Relaxed point defects in Ta3TeBr7 (P3m1)

Each is one defect in a periodic cell, named by the atoms that it adds and removes. Nearby atoms may have rearranged, and its site needn't be the most stable one. Unless it was free, the lattice is the bulk crystal's, which may come from another functional.

One Ta vacancy (Br35Ta14Te5, charge -1), loosely relaxed in r2SCAN+rVV10:
54
Lattice="3.5754 -6.1928 6.7828 10.7263 6.1928 0 0 12.3857 6.7828" pbc="T T T"
Ta 9.31 5.367 0.03
Br 1.913 3.033 1.436
Br 5.382 3.091 1.398
Br 7.172 6.207 1.418
Te 10.768 6.137 2.166
Br 7.14 10.322 5.043
Br 8.942 13.462 5.046
Br 5.299 1.018 5.149
Br 8.953 1.067 5.101
Br 3.526 4.083 5.098
Br 1.752 7.245 5.081
Br 5.369 7.219 5.09
Br 8.838 7.268 5.085
Br 7.158 -2.085 5.151
Br 1.726 1.087 5.176
Br 12.498 1.091 5.16
Br 10.655 4.147 5.187
Br 7.08 4.108 5.346
Br 3.577 10.311 5.338
Br 10.69 10.376 5.324
Br 3.662 -2.114 5.44
Ta 9.226 5.344 6.735
Ta 10.696 7.907 6.724
Ta 8.584 11.588 6.742
Ta 8.629 -0.806 6.801
Ta 7.144 1.655 6.81
Ta 4.977 5.328 6.777
Ta 2.099 5.366 6.78
Ta 3.559 7.858 6.777
Ta 1.449 11.533 6.795
Ta 5.694 11.559 6.756
Ta 7.145 14.079 6.766
Ta 3.573 -4.484 6.886
Ta 5.659 -0.842 6.884
Br 7.141 6.199 8.134
Br 5.389 9.272 8.142
Br 8.917 9.292 8.115
Br 5.335 3.101 8.2
Br 8.938 3.125 8.183
Br 1.787 9.261 8.174
Br 12.471 9.287 8.172
Br 3.602 12.365 8.182
Br 10.698 12.408 8.169
Br 8.956 15.458 8.161
Br 3.718 -0.016 8.332
Br 12.623 2.981 8.34
Te 10.927 6.081 8.609
Te 7.207 0.007 8.936
Te 3.553 6.196 8.904
Te 7.14 12.39 8.881
Br 8.922 7.244 11.826
Br 3.576 4.112 11.868
Br 5.396 7.247 11.924
Br 10.74 10.345 12.136

One Ta vacancy (Br35Ta14Te5, charge -3), loosely relaxed in r2SCAN+rVV10:
54
Lattice="3.5754 -6.1928 6.7828 10.7263 6.1928 0 0 12.3857 6.7828" pbc="T T T"
Ta 9.329 5.365 0.029
Br 1.931 3.028 1.433
Br 5.396 3.106 1.416
Br 7.183 6.231 1.408
Te 10.786 6.13 2.168
Br 8.808 7.274 5.02
Br 7.124 10.347 4.994
Br 8.918 13.453 5.006
Br 8.962 1.078 5.111
Br 12.509 1.089 5.15
Br 3.52 4.075 5.099
Br 1.746 7.241 5.074
Br 5.371 7.212 5.091
Br 7.184 -2.091 5.151
Br 5.309 1.023 5.17
Br 1.692 1.08 5.162
Br 10.65 4.165 5.192
Br 3.579 10.303 5.334
Br 10.675 10.377 5.339
Br 3.698 -2.122 5.431
Br 7.07 4.114 5.369
Ta 5.71 11.58 6.749
Ta 8.555 11.592 6.747
Ta 8.64 -0.801 6.807
Ta 7.162 1.664 6.828
Ta 4.957 5.334 6.795
Ta 2.093 5.359 6.794
Ta 9.234 5.435 6.761
Ta 3.561 7.839 6.785
Ta 10.623 7.857 6.756
Ta 1.453 11.528 6.79
Ta 7.14 14.045 6.764
Ta 3.594 -4.51 6.879
Ta 5.692 -0.844 6.887
Br 5.37 9.273 8.138
Br 8.872 9.285 8.11
Br 5.328 3.096 8.216
Br 8.927 3.144 8.201
Br 7.119 6.227 8.164
Br 1.776 9.258 8.179
Br 12.467 9.285 8.174
Br 3.595 12.374 8.165
Br 10.693 12.42 8.165
Br 8.956 15.463 8.164
Br 3.746 -0.036 8.33
Br 12.635 2.966 8.313
Te 10.972 6.062 8.649
Te 7.226 0.004 8.945
Te 3.537 6.194 8.924
Te 7.128 12.393 8.905
Br 8.951 7.236 11.765
Br 3.581 4.1 11.858
Br 5.404 7.231 11.892
Br 10.747 10.348 12.139

One Ta vacancy (Br35Ta14Te5, charge -2, atomic moments summing to 0.7 μB), relaxed in r2SCAN+rVV10:
54
Lattice="3.5754 -6.1928 6.7828 10.7263 6.1928 0 0 12.3857 6.7828" pbc="T T T"
Ta 9.321 5.367 0.018
Br 1.932 3.024 1.435
Br 5.392 3.097 1.401
Br 7.187 6.217 1.412
Te 10.78 6.126 2.155
Br 8.813 7.271 5.017
Br 7.126 10.33 5.024
Br 8.935 13.454 5.035
Br 8.961 1.081 5.112
Br 3.525 4.072 5.111
Br 1.745 7.231 5.081
Br 5.364 7.214 5.095
Br 7.177 -2.082 5.15
Br 5.31 1.025 5.176
Br 1.714 1.072 5.18
Br 12.503 1.1 5.157
Br 10.661 4.166 5.2
Br 3.575 10.304 5.323
Br 10.68 10.365 5.332
Br 3.693 -2.114 5.436
Br 7.08 4.115 5.367
Ta 10.638 7.854 6.748
Ta 5.693 11.567 6.742
Ta 8.572 11.578 6.738
Ta 8.641 -0.798 6.805
Ta 7.164 1.667 6.831
Ta 2.088 5.349 6.787
Ta 4.976 5.328 6.786
Ta 9.239 5.421 6.762
Ta 3.553 7.85 6.775
Ta 1.45 11.529 6.778
Ta 7.142 14.071 6.757
Ta 3.589 -4.494 6.88
Ta 5.685 -0.843 6.894
Br 5.37 9.276 8.133
Br 8.875 9.293 8.114
Br 8.96 15.46 8.15
Br 5.324 3.097 8.208
Br 8.933 3.141 8.201
Br 7.114 6.222 8.155
Br 1.778 9.259 8.164
Br 12.459 9.288 8.177
Br 3.597 12.367 8.165
Br 10.688 12.416 8.159
Br 3.742 -0.035 8.336
Br 12.639 2.971 8.323
Te 10.939 6.079 8.678
Te 7.225 0.002 8.948
Te 3.546 6.192 8.905
Te 7.133 12.39 8.877
Br 3.577 4.106 11.849
Br 8.931 7.246 11.805
Br 5.406 7.244 11.905
Br 10.744 10.35 12.13

One Te vacancy (Br35Ta15Te4, charge -1, atomic moments summing to 0.7 μB), loosely relaxed in r2SCAN+rVV10:
54
Lattice="3.5754 -6.1928 6.7828 10.7263 6.1928 0 0 12.3857 6.7828" pbc="T T T"
Ta 9.358 5.404 0.013
Br 1.768 3.006 1.448
Br 5.367 3.096 1.444
Br 7.243 6.204 1.458
Br 10.735 4.143 4.943
Br 8.975 7.202 4.939
Br 1.767 1.002 4.952
Br 8.978 1.042 5.141
Br 12.491 1.044 5.07
Br 3.575 4.09 5.121
Br 1.755 7.253 5.109
Br 5.393 7.253 5.114
Br 7.145 10.301 5.141
Br 8.956 13.433 5.121
Br 7.162 -2.1 5.153
Br 5.338 1.036 5.155
Br 3.591 -2.041 5.354
Br 7.147 4.114 5.364
Br 3.604 10.321 5.367
Br 10.717 10.328 5.372
Ta 9.321 5.363 6.738
Ta 12.153 5.352 6.745
Ta 10.733 7.809 6.746
Ta 3.572 -4.602 6.791
Ta 5.699 -0.857 6.832
Ta 8.623 -0.844 6.83
Ta 7.164 1.665 6.826
Ta 2.12 5.364 6.8
Ta 5.023 5.372 6.801
Ta 3.569 7.883 6.797
Ta 1.373 11.602 6.791
Ta 5.695 11.569 6.828
Ta 8.589 11.557 6.828
Ta 7.156 14.065 6.827
Br 7.165 6.218 8.144
Br 3.573 -0.014 8.187
Br 12.545 3.01 8.202
Br 5.354 3.091 8.199
Br 8.977 3.079 8.168
Br 5.348 9.305 8.216
Br 8.936 9.273 8.18
Br 12.528 9.27 8.157
Br 1.729 9.364 8.217
Br 3.483 12.417 8.224
Br 10.725 12.424 8.191
Br 9.004 15.552 8.23
Te 7.165 -0.014 8.939
Te 3.568 6.214 8.908
Te 10.735 6.167 8.9
Te 7.147 12.4 8.949
Br 3.577 4.112 11.849
Br 5.379 7.243 11.844
Br 8.925 7.246 11.907
Br 10.703 10.302 12.161

One Br vacancy (Br34Ta15Te5, charge +1), relaxed in r2SCAN+rVV10:
54
Lattice="3.5754 -6.1928 6.7828 10.7263 6.1928 0 0 12.3857 6.7828" pbc="T T T"
Br 5.27 3.103 1.374
Br 7.136 6.214 1.368
Te 10.717 6.189 2.12
Br 5.365 1.14 5.027
Br 7.105 -2.09 5.138
Br 1.854 1.037 5.13
Br 8.978 1.062 5.068
Br 3.586 4.122 5.099
Br 10.767 4.086 5.132
Br 1.761 7.238 5.108
Br 8.943 7.245 5.118
Br 5.396 7.262 5.096
Br 7.141 10.286 5.12
Br 8.953 13.43 5.121
Br 7.183 4.16 5.346
Br 3.614 -2.089 5.438
Br 3.559 10.326 5.36
Br 10.737 10.32 5.378
Ta 3.445 -4.634 6.735
Ta 5.727 -0.666 6.726
Ta 8.605 -0.813 6.761
Ta 7.174 1.73 6.77
Ta 2.136 5.36 6.806
Ta 5.046 5.378 6.785
Ta 9.304 5.36 6.805
Ta 12.196 5.356 6.817
Ta 3.58 7.872 6.792
Ta 10.756 7.87 6.813
Ta 1.425 11.509 6.778
Ta 5.682 11.55 6.798
Ta 8.593 11.543 6.803
Ta 7.123 14.05 6.795
Ta 9.236 17.695 6.771
Br 3.653 -0.083 8.248
Br 5.368 3.104 8.159
Br 8.986 3.087 8.187
Br 7.172 6.209 8.189
Br 1.758 9.278 8.185
Br 5.352 9.298 8.202
Br 8.941 9.281 8.197
Br 12.563 9.272 8.193
Br 10.724 12.396 8.191
Br 3.519 12.451 8.16
Br 8.909 15.474 8.203
Br 12.637 3.08 8.253
Te 7.144 0 8.893
Te 3.606 6.203 8.911
Te 10.745 6.194 8.93
Te 7.136 12.384 8.914
Br 12.436 13.364 11.807
Br 3.561 4.059 11.87
Br 8.895 7.231 11.876
Br 5.361 7.253 11.931
Br 10.695 10.299 12.124

One Br vacancy (Br34Ta15Te5, charge -1, atomic moments summing to 1.4 μB), loosely relaxed in r2SCAN+rVV10:
54
Lattice="3.5754 -6.1928 6.7828 10.7263 6.1928 0 0 12.3857 6.7828" pbc="T T T"
Br 5.267 3.091 1.373
Br 7.138 6.21 1.389
Te 10.726 6.195 2.166
Br 5.373 1.12 4.993
Br 8.975 1.064 5.034
Br 7.112 -2.07 5.085
Br 1.857 1.031 5.131
Br 3.586 4.116 5.091
Br 10.77 4.086 5.137
Br 1.754 7.238 5.097
Br 8.949 7.231 5.108
Br 5.401 7.26 5.095
Br 7.133 10.286 5.096
Br 8.949 13.435 5.108
Br 7.183 4.153 5.355
Br 3.552 10.329 5.36
Br 10.736 10.313 5.371
Br 3.618 -2.088 5.468
Ta 3.461 -4.656 6.762
Ta 8.579 -0.79 6.776
Ta 5.758 -0.664 6.757
Ta 7.174 1.689 6.775
Ta 2.144 5.364 6.797
Ta 5.037 5.374 6.785
Ta 9.314 5.357 6.816
Ta 12.194 5.355 6.834
Ta 3.572 7.866 6.784
Ta 10.753 7.852 6.815
Ta 1.391 11.533 6.787
Ta 8.576 11.548 6.79
Ta 5.689 11.559 6.792
Ta 7.122 14.05 6.797
Ta 9.264 17.724 6.784
Br 5.366 3.109 8.164
Br 8.981 3.093 8.207
Br 7.166 6.218 8.192
Br 1.759 9.267 8.182
Br 5.357 9.291 8.19
Br 8.935 9.282 8.188
Br 12.561 9.274 8.188
Br 3.53 12.444 8.166
Br 10.722 12.394 8.182
Br 8.915 15.464 8.208
Br 3.646 -0.072 8.269
Br 12.617 3.083 8.265
Te 7.152 -0.002 8.937
Te 3.602 6.207 8.904
Te 10.743 6.195 8.946
Te 7.138 12.381 8.91
Br 3.554 4.067 11.837
Br 12.451 13.376 11.78
Br 8.891 7.241 11.869
Br 5.359 7.252 11.89
Br 10.698 10.31 12.139

One interstitial Ta atom (Br35Ta16Te5, charge +1), loosely relaxed in r2SCAN+rVV10:
56
Lattice="3.5754 -6.1928 6.7828 10.7263 6.1928 0 0 12.3857 6.7828" pbc="T T T"
Ta 9.277 5.376 0.055
Br 5.401 3.044 1.395
Br 1.816 3.065 1.36
Br 7.171 6.144 1.447
Te 10.74 6.239 2.148
Br 1.774 7.243 4.872
Br 8.955 13.404 4.861
Br 10.715 4.064 5.047
Br 5.331 7.24 5.048
Br 1.816 1.029 5.067
Br 5.337 1.032 5.069
Br 8.993 1.02 5.118
Br 8.898 7.221 5.061
Br 3.494 4.136 5.154
Br 7.216 10.305 5.17
Br 3.578 -2.103 5.305
Br 7.114 4.118 5.326
Br 10.725 10.308 5.326
Br 3.558 10.308 5.411
Ta 5.709 -0.864 6.744
Ta 9.264 5.325 6.736
Ta 12.163 5.326 6.737
Ta 10.719 13.842 6.716
Ta 3.587 -4.52 6.775
Ta 8.603 -0.881 6.777
Ta 7.142 1.649 6.766
Ta 5.009 5.402 6.784
Ta 1.932 5.471 6.83
Ta 3.524 7.803 6.787
Ta 10.717 7.837 6.756
Ta 1.462 11.574 6.826
Ta 5.726 11.569 6.813
Ta 8.79 11.649 6.835
Ta 7.213 13.975 6.786
Br 3.572 -0.026 8.13
Br 8.935 3.069 8.15
Br 12.493 3.061 8.133
Br 7.132 6.218 8.125
Br 8.927 9.243 8.143
Br 12.521 9.244 8.132
Br 5.341 3.095 8.152
Br 1.694 9.212 8.248
Br 5.326 9.277 8.196
Br 3.575 12.379 8.207
Br 9.041 15.389 8.258
Br 10.725 12.153 8.638
Te 7.148 -0.044 8.871
Te 3.555 6.144 8.933
Te 10.705 6.141 8.854
Te 7.18 12.335 8.942
Br 5.387 7.182 11.859
Br 8.958 7.196 11.852
Br 7.174 10.248 11.86
Br 12.5 13.374 11.878
Br 3.577 3.952 11.975
Br 10.78 10.277 12.183

One interstitial Ta atom (Br35Ta16Te5, charge +3), loosely relaxed in r2SCAN+rVV10:
56
Lattice="3.5754 -6.1928 6.7828 10.7263 6.1928 0 0 12.3857 6.7828" pbc="T T T"
Br 1.777 3.05 1.393
Br 7.198 6.136 1.395
Br 5.342 3.066 1.473
Te 10.748 6.178 2.145
Br 1.705 7.336 5.045
Br 5.391 7.254 5.044
Br 5.342 1.041 5.095
Br 8.976 1.012 5.096
Br 12.513 0.979 5.146
Br 1.827 1.073 5.098
Br 3.572 4.135 5.072
Br 10.739 4.086 5.116
Br 8.926 7.257 5.094
Br 7.149 10.311 5.081
Br 8.976 13.526 5.133
Br 7.165 4.135 5.324
Br 3.551 10.281 5.333
Br 3.572 -2.112 5.378
Br 10.716 10.376 5.376
Ta 5.075 5.374 6.744
Ta 10.789 14.994 6.743
Ta 8.604 -0.851 6.809
Ta 5.701 -0.827 6.787
Ta 7.166 1.676 6.776
Ta 2.145 5.359 6.77
Ta 9.285 5.363 6.784
Ta 12.185 5.387 6.782
Ta 3.62 7.854 6.768
Ta 10.734 7.88 6.783
Ta 1.414 11.272 6.771
Ta 5.663 11.529 6.782
Ta 8.545 11.514 6.804
Ta 7.049 14.022 6.848
Ta 9.33 17.531 6.777
Ta 3.535 -4.503 6.874
Br 5.352 3.112 8.136
Br 7.153 6.226 8.148
Br 3.529 12.325 8.144
Br 10.729 12.576 8.127
Br 3.577 -0.011 8.199
Br 8.946 3.104 8.181
Br 12.482 3.058 8.166
Br 5.377 9.258 8.166
Br 8.964 9.346 8.227
Br 12.511 9.361 8.199
Br 1.861 9.28 8.494
Br 8.906 15.457 8.455
Te 7.15 0.013 8.906
Te 3.613 6.197 8.872
Te 10.734 6.209 8.906
Te 7.092 12.322 8.94
Br 3.557 4.181 11.537
Br 8.897 7.23 11.878
Br 7.157 10.264 11.915
Br 5.336 7.182 11.969
Br 10.741 10.263 12.19

One interstitial Ta atom (Br35Ta16Te5, charge +5), relaxed in r2SCAN+rVV10:
56
Lattice="3.5754 -6.1928 6.7828 10.7263 6.1928 0 0 12.3857 6.7828" pbc="T T T"
Br 1.842 3.072 1.37
Br 5.388 3.085 1.399
Br 7.16 6.193 1.379
Te 10.768 6.143 2.135
Br 3.519 4.103 5.034
Br 1.805 7.327 4.951
Br 9.035 13.43 5.036
Br 5.306 0.981 5.058
Br 8.976 1.041 5.098
Br 12.483 1.091 5.113
Br 5.421 7.25 5.075
Br 8.974 7.217 5.24
Br 7.189 10.24 5.161
Br 1.777 1.028 5.31
Br 7.15 4.115 5.295
Br 10.747 4.141 5.254
Br 3.603 10.382 5.299
Br 3.506 -2.022 5.46
Br 10.714 10.244 5.453
Ta 5.816 -0.921 6.699
Ta 8.66 -0.913 6.738
Ta 7.101 1.636 6.723
Ta 4.981 5.335 6.703
Ta 2.132 5.504 6.668
Ta 3.57 7.961 6.716
Ta 3.583 -4.514 6.796
Ta 12.838 -0.8 6.786
Ta 9.149 5.273 6.83
Ta 5.707 11.535 6.797
Ta 8.606 11.538 6.844
Ta 1.521 11.603 6.78
Ta 7.177 14.096 6.816
Ta 12.211 5.329 7.048
Ta 10.715 7.897 7.04
Br 8.874 3.023 8.144
Br 5.299 3.064 8.093
Br 7.062 6.17 8.135
Br 1.8 9.31 8.105
Br 10.746 12.489 8.095
Br 9.003 15.471 8.115
Br 5.382 9.289 8.158
Br 3.61 12.418 8.173
Br 12.503 3.083 8.308
Br 8.928 9.281 8.33
Br 3.799 -0.127 8.376
Br 12.485 9.562 8.372
Te 3.596 6.277 8.835
Te 7.241 -0.03 8.853
Te 7.153 12.422 8.927
Te 10.28 5.936 9.156
Ta 12.518 7.237 9.168
Br 7.217 10.254 11.782
Br 3.607 4.167 11.878
Br 5.379 7.297 11.862
Br 8.916 7.268 11.933
Br 10.772 10.303 12.099

One interstitial Ta atom (Br35Ta16Te5, charge -1), loosely relaxed in r2SCAN+rVV10:
56
Lattice="3.5754 -6.1928 6.7828 10.7263 6.1928 0 0 12.3857 6.7828" pbc="T T T"
Br 1.768 3.084 1.362
Br 5.29 3.09 1.366
Br 7.096 6.213 1.356
Te 10.655 6.168 2.096
Br 1.784 1.041 4.86
Br 5.269 1.086 4.906
Br 8.876 1.072 5.042
Br 3.557 3.986 5
Br 7.029 -2.051 5.086
Br 12.444 1.046 5.08
Br 10.764 4.152 5.124
Br 1.734 7.154 5.118
Br 5.358 7.166 5.092
Br 8.957 7.246 5.105
Br 7.142 10.251 5.105
Br 8.942 13.406 5.122
Br 3.547 -2.014 5.371
Br 7.124 4.13 5.41
Br 3.536 10.257 5.367
Br 10.76 10.282 5.411
Ta 3.451 1.849 6.729
Ta 3.533 -4.534 6.779
Ta 8.492 -0.785 6.776
Ta 5.588 -0.707 6.809
Ta 7.062 1.651 6.79
Ta 2.173 5.267 6.845
Ta 4.958 5.306 6.834
Ta 9.312 5.394 6.839
Ta 12.261 5.488 6.824
Ta 3.557 7.761 6.833
Ta 10.825 7.836 6.817
Ta 1.397 11.516 6.782
Ta 5.676 11.511 6.778
Ta 8.58 11.515 6.805
Ta 7.096 14.031 6.776
Br 8.929 3.085 8.181
Br 12.48 3.089 8.157
Br 7.141 6.183 8.212
Br 1.741 9.248 8.194
Br 5.351 9.249 8.192
Br 8.918 9.251 8.189
Br 3.537 12.367 8.161
Br 10.706 12.367 8.203
Br 8.889 15.462 8.163
Br 5.31 3.046 8.32
Br 12.482 9.261 8.409
Br 3.559 -0.105 8.501
Te 7.115 0.009 8.94
Te 7.113 12.361 8.89
Te 3.568 6.161 8.995
Te 10.736 6.181 8.97
Br 3.533 4.054 11.882
Br 5.356 7.213 11.883
Br 8.867 7.204 11.868
Br 10.651 10.312 12.116
Ta 12.797 11.535 13.541

One interstitial Ta atom (Br35Ta16Te5, charge +2, atomic moments summing to 0.7 μB), loosely relaxed in r2SCAN+rVV10:
56
Lattice="3.5754 -6.1928 6.7828 10.7263 6.1928 0 0 12.3857 6.7828" pbc="T T T"
Br 1.779 3.049 1.402
Br 7.195 6.154 1.388
Br 5.38 3.078 1.463
Te 10.775 6.158 2.158
Br 1.719 7.264 4.866
Br 5.32 1.031 5.103
Br 8.972 1.029 5.093
Br 1.817 1.064 5.109
Br 10.713 4.093 5.121
Br 3.549 4.162 5.094
Br 5.303 7.293 5.105
Br 8.896 7.262 5.117
Br 7.157 10.318 5.068
Br 9.045 13.508 5.186
Br 7.128 4.154 5.348
Br 3.556 10.309 5.304
Br 3.565 -2.109 5.373
Br 10.697 10.37 5.378
Ta 11.145 14.809 6.705
Ta 3.524 -4.552 6.837
Ta 5.701 -0.854 6.787
Ta 8.61 -0.85 6.789
Ta 7.152 1.662 6.77
Ta 2.074 5.442 6.764
Ta 5.023 5.398 6.791
Ta 9.27 5.368 6.798
Ta 12.174 5.37 6.788
Ta 3.387 7.926 6.792
Ta 10.725 7.878 6.789
Ta 1.432 11.274 6.824
Ta 5.667 11.525 6.775
Ta 8.537 11.511 6.818
Ta 7.079 14.027 6.837
Ta 9.353 17.666 6.779
Br 5.322 3.112 8.126
Br 5.362 9.257 8.119
Br 3.563 12.37 8.141
Br 3.572 -0.006 8.19
Br 8.922 3.097 8.176
Br 12.469 3.052 8.158
Br 7.121 6.241 8.168
Br 8.945 9.324 8.231
Br 12.504 9.359 8.174
Br 10.711 12.52 8.212
Br 9.022 15.423 8.272
Br 1.942 9.336 8.625
Te 7.165 -0.007 8.891
Te 3.574 6.204 8.899
Te 10.735 6.215 8.913
Te 7.076 12.334 8.936
Br 3.566 4.13 11.608
Br 8.924 7.238 11.872
Br 7.157 10.243 11.917
Br 12.502 13.381 11.875
Br 5.358 7.149 11.967
Br 10.762 10.272 12.189

One interstitial Ta atom (Br35Ta16Te5, charge +4, atomic moments summing to 0.7 μB), loosely relaxed in r2SCAN+rVV10:
56
Lattice="3.5754 -6.1928 6.7828 10.7263 6.1928 0 0 12.3857 6.7828" pbc="T T T"
Br 1.858 3.071 1.37
Br 5.391 3.089 1.403
Br 7.169 6.19 1.368
Te 10.759 6.162 2.133
Br 3.519 4.091 5.048
Br 1.803 7.316 4.96
Br 9.041 13.442 5.045
Br 5.304 0.989 5.063
Br 8.986 1.042 5.083
Br 12.5 1.081 5.111
Br 5.416 7.253 5.062
Br 10.763 4.143 5.213
Br 8.977 7.223 5.227
Br 7.186 10.252 5.164
Br 1.791 1.038 5.326
Br 7.152 4.118 5.287
Br 3.613 10.379 5.304
Br 3.515 -2.023 5.46
Br 10.715 10.254 5.456
Ta 5.816 -0.907 6.704
Ta 8.66 -0.897 6.737
Ta 7.117 1.64 6.714
Ta 4.988 5.343 6.7
Ta 2.137 5.491 6.681
Ta 3.574 7.946 6.716
Ta 3.59 -4.515 6.803
Ta 12.867 -0.82 6.777
Ta 9.174 5.273 6.81
Ta 5.703 11.55 6.803
Ta 8.606 11.546 6.844
Ta 1.5 11.59 6.767
Ta 7.175 14.094 6.814
Ta 12.2 5.324 7.039
Ta 10.712 7.896 7.041
Br 8.88 3.025 8.137
Br 5.29 3.055 8.092
Br 7.071 6.166 8.123
Br 1.799 9.31 8.114
Br 10.741 12.501 8.098
Br 8.998 15.472 8.128
Br 5.381 9.289 8.155
Br 3.606 12.414 8.171
Br 12.488 3.076 8.313
Br 8.908 9.288 8.327
Br 3.802 -0.2 8.419
Br 12.409 9.592 8.437
Te 7.237 -0.016 8.849
Te 3.601 6.266 8.834
Te 7.155 12.421 8.929
Te 10.253 5.946 9.151
Ta 12.515 7.218 9.153
Br 3.613 4.155 11.848
Br 7.214 10.258 11.79
Br 5.381 7.292 11.861
Br 8.91 7.278 11.937
Br 10.771 10.311 12.102

One interstitial Te atom (Br35Ta15Te6, charge +2), loosely relaxed in r2SCAN+rVV10:
56
Lattice="3.5754 -6.1928 6.7828 10.7263 6.1928 0 0 12.3857 6.7828" pbc="T T T"
Ta 9.251 5.34 0.098
Br 1.824 3.049 1.377
Br 7.106 6.202 1.492
Br 5.276 3.15 1.569
Te 10.72 6.153 2.205
Br 10.745 9.074 4.229
Te 10.758 11.468 4.858
Br 1.919 0.626 5.035
Br 5.304 1.015 5.139
Br 3.616 4.224 5.063
Br 8.793 6.847 5.122
Br 7.145 10.467 5.061
Br 7.143 -2.082 5.158
Br 8.903 1.035 5.204
Br 12.487 0.987 5.155
Br 10.68 3.86 5.167
Br 5.493 7.306 5.2
Br 2.01 7.59 5.204
Br 8.748 13.778 5.174
Br 3.585 -2.205 5.398
Br 7.091 4.032 5.432
Br 3.663 10.412 5.463
Ta 10.75 7.653 6.53
Ta 2.142 5.507 6.737
Ta 8.636 11.714 6.737
Ta 3.574 -4.576 6.847
Ta 5.652 -0.876 6.83
Ta 12.149 5.145 6.827
Ta 5.045 5.382 6.827
Ta 5.724 11.634 6.848
Ta 8.535 -0.824 6.897
Ta 7.076 1.676 6.872
Ta 9.259 5.121 6.885
Ta 1.478 11.542 6.878
Ta 7.031 14.2 6.95
Ta 3.745 8.001 6.953
Br 9.02 9.305 7.787
Br 12.468 9.285 7.766
Br 3.499 -0.001 8.108
Br 12.436 2.974 8.223
Br 5.254 3.104 8.212
Br 10.757 12.462 8.203
Br 7.163 6.144 8.255
Br 1.869 9.324 8.316
Br 5.536 9.361 8.283
Br 3.611 12.409 8.288
Br 8.919 15.51 8.307
Br 8.879 3.007 8.372
Te 10.706 6.269 8.868
Te 7.022 0.028 8.993
Te 3.568 6.218 8.963
Te 7.233 12.437 8.973
Br 5.39 7.194 11.935
Br 3.583 4.105 11.988
Br 8.836 7.337 11.995
Br 10.637 10.406 12.264

One interstitial Te atom (Br35Ta15Te6, charge +4), loosely relaxed in r2SCAN+rVV10:
56
Lattice="3.5754 -6.1928 6.7828 10.7263 6.1928 0 0 12.3857 6.7828" pbc="T T T"
Ta 9.179 5.414 0.153
Br 1.774 3.12 1.363
Br 5.307 3.129 1.531
Br 7.098 6.263 1.504
Te 10.723 6.238 2.196
Br 1.773 1.028 4.994
Br 5.359 1.011 4.986
Br 10.667 4.052 4.992
Br 3.55 4.175 5.017
Br 8.834 7.23 5.027
Br 9.038 0.986 5.058
Br 12.49 0.996 5.123
Br 5.36 7.343 5.083
Br 3.58 -2.145 5.241
Br 7.143 4.133 5.217
Br 1.797 7.337 5.238
Br 7.153 10.328 5.163
Br 10.695 10.362 5.342
Br 8.961 13.467 5.418
Br 3.594 10.366 5.474
Ta 12.12 5.296 6.642
Ta 5.731 -0.883 6.674
Ta 7.187 1.642 6.656
Ta 9.217 5.311 6.698
Ta 5.043 5.406 6.689
Ta 10.657 7.812 6.68
Ta 3.574 -4.502 6.776
Ta 8.649 -0.857 6.799
Ta 2.141 5.386 6.782
Ta 3.646 7.946 6.904
Ta 8.63 11.453 6.901
Ta 1.556 11.613 6.949
Ta 5.72 11.564 6.88
Ta 7.081 14.127 6.963
Br 3.557 -0.048 7.875
Br 5.387 3.108 7.912
Br 12.514 9.232 7.914
Br 8.91 3.071 8.088
Br 12.499 3.111 8.119
Br 7.133 6.176 8.118
Br 8.977 9.209 8.233
Br 1.837 9.307 8.321
Br 5.439 9.298 8.274
Br 10.78 12.33 8.261
Br 3.632 12.437 8.327
Br 8.896 15.526 8.349
Te 7.096 0.026 8.84
Te 10.707 6.135 8.818
Te 3.631 6.146 8.918
Te 7.219 12.371 9.006
Te 3.432 2.136 9.925
Br 5.416 7.199 11.932
Br 7.236 10.226 11.874
Br 8.946 7.25 11.975
Br 3.581 4.088 12.244
Br 10.757 10.299 12.225

One interstitial Te atom (Br35Ta15Te6, charge -2), relaxed in r2SCAN+rVV10:
56
Lattice="3.5754 -6.1928 6.7828 10.7263 6.1928 0 0 12.3857 6.7828" pbc="T T T"
Ta 9.307 5.376 0.001
Br 2.432 2.714 0.808
Br 5.477 3.092 1.484
Br 7.141 6.062 1.507
Te 10.718 6.29 2.107
Br 5.463 1.046 5.022
Br 1.7 1.052 5.024
Br 10.682 4.237 4.979
Br 1.758 7.214 5.104
Br 5.366 7.222 5.077
Br 7.157 10.288 5.12
Br 8.965 13.407 5.101
Br 3.582 -2.043 5.162
Br 9.029 1.092 5.21
Br 3.569 4.046 5.184
Br 8.896 7.266 5.154
Br 7.162 4.132 5.409
Br 3.578 10.314 5.366
Br 10.722 10.309 5.478
Ta 3.574 -4.404 6.77
Ta 5.608 -0.892 6.816
Ta 8.581 -0.823 6.833
Ta 12.274 5.301 6.815
Ta 2.126 5.361 6.83
Ta 5.032 5.367 6.811
Ta 9.31 5.371 6.829
Ta 3.571 7.861 6.795
Ta 5.712 11.548 6.813
Ta 8.601 11.542 6.824
Ta 1.414 11.569 6.785
Ta 7.166 14.059 6.803
Ta 7.159 1.644 6.853
Ta 10.723 7.832 6.852
Br 3.574 0.74 7.648
Br 11.863 2.716 7.573
Br 7.163 6.263 8.185
Br 1.772 9.279 8.181
Br 5.401 9.25 8.172
Br 8.917 9.287 8.249
Br 10.715 12.446 8.202
Br 9.011 15.463 8.158
Br 8.826 3.14 8.319
Br 5.422 3.198 8.292
Br 12.414 9.388 8.328
Br 3.606 12.245 8.272
Te 3.571 -2.086 8.603
Te 7.078 -0.07 8.947
Te 10.8 6.137 8.95
Te 3.586 6.213 8.917
Te 7.169 12.397 8.924
Br 5.333 7.154 11.747
Br 12.555 13.345 11.739
Br 7.209 10.411 11.778
Br 3.579 4.069 11.881
Br 8.889 7.254 11.934
Br 10.731 10.32 12.162
